Relaxed structures from a DFT study of C at the asymmetric 52.2° grain boundary (3 -4 0)/(2 -11 10) (Σ75) in bcc Mo

They can include metastable forms and reference structures, such as a clean host or a free molecule. Learned potentials proposed many of the starting structures, and made any amorphous part.

A form of the boundary (C16Mo294), relaxed in r2SCAN:
310
Lattice="9.4523 0 0.0089 -3.1508 15.7539 0.0014 2.7337 -0.9656 31.6917" pbc="T T T"
Mo -1.575 7.877 0
Mo 0.015 5.677 0.324
Mo 3.162 5.68 0.316
Mo 6.315 5.679 0.322
Mo 1.591 3.472 0.633
Mo 4.742 3.477 0.636
Mo 7.897 3.471 0.635
Mo 0.009 1.259 0.941
Mo 3.159 1.26 0.936
Mo 6.312 1.264 0.946
Mo -1.585 14.806 1.256
Mo 1.573 14.805 1.252
Mo 4.721 14.798 1.268
Mo -0.017 12.607 1.558
Mo 3.132 12.601 1.578
Mo 6.278 12.606 1.569
Mo -1.602 10.397 1.881
Mo 1.557 10.39 1.884
Mo 4.707 10.408 1.894
Mo -0.005 8.178 2.206
Mo 3.142 8.181 2.219
Mo 6.289 8.184 2.216
Mo 1.588 5.979 2.539
Mo 7.893 5.985 2.542
Mo 4.738 5.995 2.553
Mo 0.023 3.793 2.848
Mo 3.174 3.807 2.838
Mo 6.332 3.813 2.834
Mo 1.588 1.574 3.122
Mo 4.75 1.571 3.127
Mo 7.902 1.562 3.134
Mo -0.012 15.119 3.453
Mo 3.147 15.111 3.463
Mo 6.293 15.11 3.471
Mo 1.554 12.935 3.749
Mo -1.611 12.93 3.765
Mo 4.694 12.928 3.822
Mo -0.044 10.734 4.036
Mo 3.119 10.717 4.075
Mo 6.249 10.753 4.093
Mo 1.56 8.462 4.382
Mo 4.697 8.522 4.411
Mo 7.839 8.484 4.371
Mo 0.039 6.257 4.809
Mo 3.181 6.293 4.819
Mo 6.348 6.273 4.82
Mo 1.628 4.123 5.069
Mo 4.793 4.133 5.052
Mo 7.957 4.116 5.069
Mo 3.206 1.923 5.236
Mo 6.35 1.935 5.212
Mo 0.06 1.852 5.268
Mo -1.527 15.472 5.688
Mo 1.523 15.411 5.754
Mo 4.677 15.372 5.755
Mo -0.049 13.214 5.961
Mo 3.016 13.155 5.998
Mo 6.277 13.34 6.081
Mo 1.439 11.022 6.208
Mo -1.68 11.058 6.247
Mo -0.127 8.786 6.376
Mo 4.686 11.135 6.409
Mo 6.255 8.827 6.469
Mo 3.041 8.865 6.536
C 6.362 0.607 7.046
C 3.169 0.458 7.146
Mo 4.778 6.724 7.077
Mo 0.163 4.253 7.336
Mo 3.364 4.339 7.315
Mo 6.488 4.319 7.314
Mo 1.703 6.439 7.276
Mo 7.953 6.611 7.311
Mo 4.811 2.037 7.357
Mo 8.029 1.955 7.378
Mo 1.756 2.053 7.362
C -1.483 13.001 7.395
C 2.981 14.928 7.369
C 4.995 5.182 8.493
Mo 1.112 9.004 8.468
Mo 4.699 9.267 8.541
Mo 7.788 9.505 8.533
Mo 2.578 11.233 8.536
C 4.67 11.389 8.549
Mo 4.167 13.497 8.472
C 6.557 7.713 8.588
C 3.009 7.778 8.551
Mo -0.108 11.822 8.564
Mo 6.582 12.257 8.716
Mo -1.187 14.741 8.653
Mo 1.454 14.012 8.758
Mo 8.88 -0.221 8.95
Mo 6.179 0.5 9.234
Mo 3.397 1.17 9.363
Mo 0.662 2.008 9.596
Mo 7.551 2.852 9.634
Mo 4.914 3.454 9.692
Mo 2.21 4.131 9.674
Mo 9.144 5.005 9.789
Mo 6.591 5.744 9.848
Mo 3.889 6.346 9.88
Mo 1.359 7.054 10.201
Mo 8.305 7.794 10.319
Mo 5.747 8.434 10.621
Mo 2.998 9.21 10.593
Mo 0.402 10.087 10.697
Mo 4.58 11.416 10.712
Mo 7.238 10.738 10.774
Mo 1.961 12.283 10.882
Mo -0.706 12.995 10.936
Mo 6.148 13.719 10.987
Mo 3.537 14.414 11.136
Mo 0.863 15.166 11.225
Mo 1.371 0.131 11.4
Mo 8.171 0.864 11.534
Mo 5.55 1.598 11.661
Mo 2.903 2.35 11.76
Mo 9.716 3.108 11.893
Mo 7.095 3.827 11.976
Mo 4.485 4.551 12.052
Mo 1.881 5.292 12.142
Mo 8.714 6.021 12.292
Mo 6.097 6.715 12.434
Mo 3.493 7.475 12.513
Mo 0.873 8.23 12.624
Mo 7.73 8.973 12.763
Mo 5.081 9.714 12.858
Mo 2.483 10.459 12.923
Mo -0.149 11.203 13.012
Mo 6.652 11.937 13.09
Mo 4.042 12.671 13.183
Mo 1.405 13.4 13.279
Mo -1.227 14.128 13.379
Mo 5.585 14.854 13.497
Mo 6.095 -0.17 13.611
Mo 3.46 0.557 13.728
Mo 10.278 1.288 13.846
Mo 7.653 2.024 13.967
Mo 5.019 2.759 14.065
Mo 2.398 3.495 14.159
Mo 9.23 4.237 14.271
Mo 6.603 4.959 14.385
Mo 3.98 5.699 14.489
Mo 1.373 6.443 14.585
Mo 8.209 7.183 14.698
Mo 5.59 7.92 14.82
Mo 2.971 8.663 14.909
Mo 0.358 9.41 15.015
Mo 7.188 10.153 15.123
Mo 4.567 10.889 15.217
Mo 1.938 11.621 15.317
Mo -0.696 12.356 15.409
Mo 6.134 13.088 15.519
Mo 3.502 13.816 15.626
Mo 0.869 14.55 15.733
Mo 1.382 -0.478 15.845
Mo 8.196 0.248 15.956
Mo 5.563 0.981 16.063
Mo 2.931 1.709 16.171
Mo 9.761 2.441 16.281
Mo 7.127 3.176 16.373
Mo 4.498 3.908 16.472
Mo 1.877 4.645 16.567
Mo 8.707 5.387 16.674
Mo 6.094 6.134 16.781
Mo 3.475 6.877 16.869
Mo 0.856 7.614 16.992
Mo 7.692 8.354 17.105
Mo 5.085 9.098 17.2
Mo 2.462 9.838 17.304
Mo -0.165 10.56 17.419
Mo 6.667 11.302 17.531
Mo 4.046 12.038 17.625
Mo 1.412 12.773 17.723
Mo -1.213 13.509 17.843
Mo 5.605 14.24 17.961
Mo 2.97 14.967 18.078
Mo 3.48 -0.057 18.192
Mo 10.292 0.669 18.31
Mo 7.66 1.397 18.41
Mo 5.023 2.127 18.506
Mo 2.413 2.86 18.6
Mo 9.214 3.595 18.677
Mo 6.582 4.338 18.767
Mo 3.984 5.083 18.832
Mo 1.335 5.824 18.927
Mo 8.192 6.567 19.066
Mo 5.572 7.322 19.176
Mo 2.968 8.082 19.255
Mo 0.351 8.776 19.398
Mo 7.184 9.505 19.547
Mo 4.58 10.247 19.637
Mo 1.97 10.97 19.714
Mo -0.651 11.689 19.797
Mo 6.162 12.447 19.929
Mo 3.515 13.199 20.028
Mo 0.894 13.934 20.155
Mo 7.694 14.666 20.289
Mo 8.202 -0.369 20.464
Mo 5.528 0.383 20.554
Mo 2.917 1.078 20.703
Mo 9.771 1.802 20.754
Mo 7.104 2.514 20.807
Mo 1.827 4.059 20.915
Mo 4.485 3.381 20.978
Mo 8.663 4.711 20.992
Mo 6.067 5.587 21.096
Mo 3.318 6.363 21.068
Mo 0.76 7.003 21.37
Mo 7.706 7.743 21.489
Mo 5.176 8.451 21.809
Mo 2.474 9.053 21.842
Mo -0.079 9.792 21.901
Mo 6.854 10.666 22.016
Mo 4.151 11.343 21.998
Mo 1.514 11.945 22.056
Mo 8.403 12.789 22.093
Mo 5.668 13.627 22.327
Mo 2.886 14.297 22.456
Mo 0.185 15.019 22.74
Mo 7.611 0.785 22.931
Mo 10.252 0.056 23.036
Mo 2.483 2.54 22.973
Mo 9.173 2.975 23.126
C 4.395 3.408 23.141
Mo 4.366 5.53 23.148
C 6.056 7.019 23.138
C 2.508 7.084 23.101
Mo 4.898 1.3 23.217
Mo 6.487 3.564 23.153
Mo 1.276 5.292 23.156
Mo 7.953 5.793 23.221
C 4.07 9.615 23.196
C 6.084 -0.131 24.321
C 10.548 1.796 24.295
Mo 7.309 12.744 24.328
Mo 1.035 12.842 24.311
Mo 4.254 12.76 24.332
Mo 1.112 8.186 24.378
Mo 7.361 8.358 24.413
Mo 2.577 10.478 24.375
Mo 5.701 10.458 24.374
Mo 8.902 10.544 24.353
C 5.896 14.339 24.544
Mo 4.287 8.073 24.612
C 2.703 14.19 24.643
Mo 6.024 5.933 25.154
Mo 2.81 5.97 25.22
Mo 4.379 3.662 25.28
Mo 9.192 6.011 25.314
Mo 1.293 3.739 25.433
Mo 7.625 3.775 25.481
Mo 2.788 1.457 25.609
Mo 6.049 1.642 25.691
Mo 9.113 1.583 25.729
Mo 4.388 -0.575 25.934
Mo 7.542 -0.614 25.935
Mo 10.592 -0.675 26.001
Mo -0.447 12.945 26.412
Mo 2.715 12.862 26.478
Mo 5.859 12.874 26.453
Mo 1.107 10.681 26.62
Mo 4.272 10.664 26.637
Mo 7.437 10.674 26.621
Mo 2.716 8.524 26.869
Mo 5.884 8.504 26.871
Mo 9.026 8.54 26.88
Mo 1.226 6.314 27.318
Mo 4.368 6.275 27.278
Mo 7.505 6.335 27.308
Mo 2.816 4.044 27.596
Mo 5.945 4.08 27.614
Mo 9.109 4.063 27.653
Mo 4.371 1.869 27.867
Mo 7.511 1.862 27.94
Mo 10.676 1.867 27.924
Mo 2.772 -0.313 28.219
Mo 5.918 -0.314 28.226
Mo 9.077 -0.322 28.236
Mo 1.163 13.235 28.556
Mo 4.315 13.226 28.563
Mo 7.477 13.223 28.567
Mo 9.042 11.004 28.842
Mo 2.733 10.984 28.855
Mo 5.89 10.99 28.852
Mo 1.172 8.812 29.148
Mo 4.327 8.802 29.136
Mo 7.477 8.818 29.15
Mo 2.776 6.613 29.474
Mo 5.923 6.616 29.47
Mo 9.07 6.619 29.484
Mo 4.357 4.389 29.796
Mo 7.507 4.407 29.805
Mo 10.667 4.4 29.808
Mo 2.787 2.191 30.121
Mo 5.933 2.196 30.112
Mo 9.082 2.19 30.131
Mo 4.343 -0.001 30.421
Mo 7.492 -0.008 30.437
Mo 10.65 -0.009 30.433
Mo 2.753 13.533 30.743
Mo 9.056 13.538 30.748
Mo 5.906 13.537 30.753
Mo 1.167 11.326 31.054
Mo 4.323 11.32 31.054
Mo 7.473 11.325 31.057
Mo 2.75 9.118 31.368
Mo 5.903 9.117 31.373
Mo 9.05 9.12 31.366
Mo 4.339 6.917 31.686
Mo 7.459 6.915 31.695

A form of the boundary (C16Mo294), relaxed in r2SCAN:
310
Lattice="9.4523 0 0.0063 -3.1508 15.7539 0.0061 2.6944 -0.9218 31.6857" pbc="T T T"
Mo -1.575 7.877 0
Mo 4.723 7.879 0.005
Mo 0.021 5.681 0.311
Mo 3.167 5.681 0.313
Mo 6.317 5.682 0.314
Mo 1.605 3.472 0.622
Mo 4.746 3.476 0.628
Mo 7.905 3.46 0.629
Mo 0.011 1.253 0.938
Mo 3.16 1.259 0.931
Mo 6.31 1.255 0.944
Mo -1.592 14.807 1.26
Mo 1.568 14.808 1.258
Mo 4.713 14.794 1.271
Mo -0.028 12.616 1.56
Mo 3.122 12.605 1.584
Mo 6.265 12.616 1.579
Mo -1.611 10.407 1.876
Mo 1.55 10.394 1.883
Mo 4.696 10.414 1.904
Mo -0.001 8.174 2.214
Mo 3.146 8.186 2.223
Mo 6.289 8.184 2.223
Mo 1.606 5.988 2.533
Mo 7.909 5.983 2.536
Mo 4.753 6.002 2.563
Mo 0.064 3.798 2.8
Mo 3.19 3.81 2.829
Mo 6.327 3.803 2.803
Mo 7.896 1.51 3.125
Mo 1.605 1.565 3.112
Mo 4.751 1.564 3.125
Mo -0.024 15.121 3.46
Mo 3.133 15.106 3.496
Mo 6.27 15.115 3.504
Mo -1.627 12.944 3.771
Mo 1.538 12.941 3.754
Mo 4.681 12.965 3.853
Mo -0.056 10.762 4.024
Mo 3.104 10.72 4.077
Mo 6.227 10.778 4.099
Mo 7.827 8.533 4.336
Mo 1.566 8.48 4.382
Mo 4.7 8.534 4.426
Mo 3.186 6.296 4.831
Mo 7.966 3.923 4.888
Mo 0.007 6.258 4.898
Mo 6.41 6.275 4.882
Mo 1.66 4.119 5.046
Mo 4.815 4.122 5.038
Mo 0.109 1.853 5.227
Mo 3.221 1.927 5.234
Mo 6.333 1.901 5.231
Mo -1.564 15.47 5.725
Mo 1.492 15.407 5.787
Mo 2.973 13.134 6.002
Mo -0.089 13.226 5.961
Mo 6.195 13.392 6.127
Mo 4.481 15.417 6.079
Mo 1.414 11.026 6.215
Mo -1.709 11.098 6.248
C 8.012 5.461 6.262
Mo -0.148 8.835 6.346
Mo 4.66 11.141 6.413
Mo 6.26 8.848 6.482
Mo 3.033 8.876 6.551
C 3.183 0.511 7.145
Mo 4.805 6.743 7.085
Mo 8.136 1.977 7.298
Mo 0.131 4.294 7.301
Mo 3.403 4.312 7.299
Mo 6.51 4.362 7.283
Mo 1.784 6.456 7.311
Mo 4.92 1.991 7.356
Mo 1.788 2.084 7.35
C -1.525 13.041 7.393
C 2.881 14.852 7.367
Mo 8.184 6.848 7.718
C 5.012 5.201 8.484
Mo 1.031 9.003 8.476
Mo 4.685 9.304 8.546
Mo 2.545 11.248 8.546
Mo 4.138 13.491 8.478
C 2.98 7.832 8.592
Mo 7.743 9.592 8.567
C 4.642 11.406 8.558
Mo -0.15 11.837 8.577
C 6.505 7.795 8.672
Mo 6.559 12.29 8.73
Mo 1.423 14.014 8.704
Mo -1.205 14.768 8.658
Mo 8.85 -0.196 8.929
Mo 6.185 0.455 9.115
Mo 3.414 1.188 9.347
Mo 0.659 2.027 9.569
Mo 7.532 2.839 9.561
Mo 4.919 3.464 9.674
Mo 2.21 4.153 9.669
Mo 9.142 5.003 9.812
Mo 6.566 5.765 9.874
Mo 3.863 6.353 9.866
Mo 1.308 7.075 10.19
Mo 8.254 7.852 10.398
Mo 5.707 8.476 10.648
Mo 2.955 9.218 10.585
Mo 0.377 10.117 10.709
Mo 4.549 11.441 10.721
Mo 7.204 10.784 10.815
Mo 1.933 12.302 10.894
Mo -0.727 13.026 10.943
Mo 6.121 13.749 10.988
Mo 3.504 14.447 11.104
Mo 0.844 15.192 11.219
Mo 1.358 0.162 11.39
Mo 8.15 0.89 11.501
Mo 5.536 1.617 11.628
Mo 2.886 2.372 11.743
Mo 9.693 3.126 11.872
Mo 7.078 3.842 11.943
Mo 4.464 4.567 12.036
Mo 1.856 5.315 12.136
Mo 8.686 6.043 12.301
Mo 6.067 6.738 12.443
Mo 3.46 7.494 12.513
Mo 0.852 8.258 12.635
Mo 7.702 9.013 12.788
Mo 5.046 9.748 12.876
Mo 2.456 10.489 12.931
Mo -0.172 11.236 13.029
Mo 6.626 11.975 13.101
Mo 4.017 12.705 13.183
Mo 1.386 13.432 13.279
Mo -1.249 14.158 13.382
Mo 5.559 14.883 13.485
Mo 6.073 -0.141 13.597
Mo 3.443 0.584 13.719
Mo 10.254 1.314 13.828
Mo 7.626 2.048 13.947
Mo 4.997 2.779 14.044
Mo 2.377 3.516 14.144
Mo 9.204 4.255 14.257
Mo 6.577 4.977 14.373
Mo 3.954 5.72 14.484
Mo 1.348 6.467 14.58
Mo 8.182 7.208 14.7
Mo 5.562 7.944 14.823
Mo 2.947 8.69 14.914
Mo 0.339 9.441 15.023
Mo 7.164 10.183 15.131
Mo 4.542 10.918 15.223
Mo 1.919 11.651 15.324
Mo -0.717 12.387 15.417
Mo 6.109 13.117 15.528
Mo 3.479 13.846 15.629
Mo 0.848 14.576 15.734
Mo 1.358 -0.453 15.842
Mo 8.169 0.273 15.95
Mo 5.538 1.003 16.055
Mo 2.908 1.732 16.157
Mo 9.734 2.462 16.267
Mo 7.098 3.197 16.361
Mo 4.475 3.931 16.461
Mo 1.853 4.666 16.553
Mo 8.678 5.408 16.661
Mo 6.07 6.159 16.771
Mo 3.455 6.904 16.862
Mo 0.835 7.641 16.985
Mo 7.669 8.382 17.105
Mo 5.064 9.129 17.2
Mo 2.44 9.871 17.311
Mo -0.187 10.593 17.428
Mo 6.64 11.332 17.541
Mo 4.02 12.069 17.64
Mo 1.391 12.801 17.737
Mo -1.236 13.535 17.856
Mo 5.575 14.264 17.965
Mo 2.944 14.989 18.087
Mo 3.458 -0.034 18.199
Mo 10.266 0.69 18.302
Mo 7.631 1.416 18.406
Mo 5 2.143 18.501
Mo 2.391 2.873 18.583
Mo 9.189 3.613 18.656
Mo 6.561 4.359 18.753
Mo 3.971 5.1 18.809
Mo 1.315 5.835 18.896
Mo 8.165 6.591 19.049
Mo 5.557 7.354 19.172
Mo 2.951 8.111 19.242
Mo 0.331 8.806 19.384
Mo 7.161 9.534 19.548
Mo 4.553 10.281 19.649
Mo 1.939 11.006 19.741
Mo -0.676 11.723 19.812
Mo 6.131 12.476 19.942
Mo 3.481 13.231 20.056
Mo 0.867 13.959 20.183
Mo 7.659 14.687 20.294
Mo 8.173 -0.343 20.466
Mo 5.513 0.401 20.58
Mo 2.896 1.099 20.696
Mo 9.744 1.822 20.742
Mo 7.084 2.547 20.79
Mo 1.813 4.064 20.869
Mo 4.468 3.407 20.963
Mo 8.64 4.731 20.975
Mo 3.31 6.373 21.037
Mo 6.062 5.631 21.099
Mo 0.763 6.997 21.286
Mo 7.709 7.774 21.495
Mo 5.154 8.495 21.819
Mo 2.452 9.084 21.81
Mo -0.125 9.846 21.873
Mo 6.807 10.695 22.015
Mo 4.098 11.384 22.01
Mo 1.485 12.01 22.123
Mo 8.358 12.822 22.115
Mo 5.603 13.66 22.338
Mo 2.832 14.394 22.57
Mo 0.167 15.044 22.756
Mo 10.222 0.081 23.027
Mo 7.594 0.834 22.98
Mo 2.458 2.559 22.955
C 2.512 7.054 23.012
Mo 9.167 3.012 23.107
C 4.375 3.443 23.126
Mo 6.472 3.601 23.138
Mo 1.274 5.256 23.117
Mo 4.332 5.544 23.139
C 6.037 7.016 23.092
Mo 4.879 1.358 23.206
Mo 7.986 5.846 23.208
C 4.006 9.648 23.2
Mo 0.833 8 23.966
C 6.136 -0.004 24.317
C 10.542 1.808 24.291
Mo 7.229 12.765 24.334
Mo 4.097 12.857 24.328
Mo 7.233 8.393 24.373
Mo 2.507 10.486 24.401
Mo 5.614 10.537 24.385
Mo 8.886 10.555 24.383
Mo 0.881 12.872 24.386
C 5.834 14.338 24.54
Mo 4.212 8.105 24.6
Mo 5.985 5.973 25.133
Mo 2.757 6.001 25.202
Mo 4.357 3.708 25.272
Mo 9.165 6.014 25.339
Mo 1.274 3.75 25.43
C 1.005 9.388 25.423
Mo 7.603 3.823 25.469
Mo 4.536 -0.568 25.606
Mo 2.823 1.456 25.558
Mo 9.107 1.623 25.723
Mo 6.044 1.715 25.683
Mo 7.525 -0.559 25.898
Mo 10.581 -0.622 25.96
Mo 2.684 12.947 26.453
Mo 5.796 12.921 26.451
Mo 8.908 12.995 26.458
Mo 4.202 10.727 26.647
Mo 7.357 10.729 26.638
Mo 2.607 8.574 26.802
Mo 9.01 8.59 26.786
Mo 1.051 10.925 26.797
Mo 5.831 8.553 26.853
Mo 1.19 6.315 27.349
Mo 4.317 6.314 27.258
Mo 7.451 6.369 27.302
Mo 2.79 4.07 27.585
Mo 5.913 4.129 27.607
Mo 9.073 4.087 27.661
Mo 4.336 1.883 27.831
Mo 7.479 1.908 27.931
Mo 10.644 1.904 27.913
Mo 2.748 -0.267 28.181
Mo 5.884 -0.257 28.188
Mo 9.042 -0.272 28.225
Mo 1.121 13.339 28.559
Mo 4.267 13.285 28.56
Mo 7.412 13.283 28.573
Mo 2.69 11.045 28.882
Mo 5.827 11.038 28.855
Mo 8.953 11.05 28.884
Mo 4.264 8.846 29.121
Mo 1.108 8.865 29.149
Mo 7.411 8.86 29.151
Mo 2.728 6.664 29.461
Mo 5.871 6.663 29.462
Mo 9.018 6.674 29.471
Mo 4.321 4.435 29.78
Mo 10.628 4.442 29.808
Mo 7.467 4.454 29.802
Mo 2.752 2.233 30.105
Mo 5.895 2.244 30.101
Mo 9.045 2.233 30.124
Mo 7.449 0.041 30.427
Mo 10.609 0.042 30.424
Mo 4.304 0.055 30.413
Mo 2.707 13.594 30.741
Mo 9.006 13.596 30.747
Mo 5.857 13.589 30.753
Mo 1.112 11.389 31.055
Mo 4.271 11.372 31.056
Mo 7.413 11.376 31.063
Mo 2.7 9.166 31.371
Mo 5.85 9.167 31.371
Mo 8.996 9.168 31.373
Mo 4.294 6.97 31.679
